Relaxed point defects in AgPd3Sn4 (P63/mmc)

Each is one defect in a periodic cell, named by the atoms that it adds and removes. Nearby atoms may have rearranged, and its site needn't be the most stable one. Unless it was free, the lattice is the bulk crystal's, which may come from another functional.

One interstitial H atom (Ag4HPd12Sn16), relaxed in r2SCAN with the lattice free:
33
Lattice="-4.0532 -7.2182 -0.0185 -8.0959 0.006 -0.0016 0.0023 -0.0342 -11.3933" pbc="T T T"
Pd -8.062 -7.239 -11.385
Sn -4.013 -4.908 -10.355
Sn -5.917 -1.401 -9.982
Sn -2.103 -1.404 -9.981
Sn -8.06 -4.945 -9.832
Pd -5.823 -3.728 -8.566
Pd -2.201 -3.731 -8.565
Ag -8.057 -0.024 -8.604
H -4.012 -3.85 -8.489
Pd -4.009 -0.174 -8.505
Sn -8.059 -2.609 -7.376
Sn -9.992 -6.012 -7.15
Sn -6.131 -6.015 -7.149
Sn -4.011 -2.374 -6.868
Ag -8.058 -0.177 -5.753
Pd -8.063 -7.148 -5.659
Pd -9.921 -3.67 -5.717
Pd -6.2 -3.672 -5.717
Sn -4.014 -4.805 -4.508
Sn -5.951 -1.362 -4.279
Sn -2.071 -1.365 -4.278
Sn -8.062 -4.897 -4.13
Ag -12.112 -7.192 -2.905
Pd -5.86 -3.692 -2.869
Pd -2.166 -3.694 -2.868
Pd -4.01 -0.161 -2.83
Sn -8.061 -2.588 -1.678
Sn -9.972 -5.999 -1.47
Sn -6.154 -6.001 -1.469
Sn -4.012 -2.433 -1.288
Ag -8.059 -0.247 -0.062
Pd -9.914 -3.666 -0.025
Pd -6.209 -3.669 -0.024
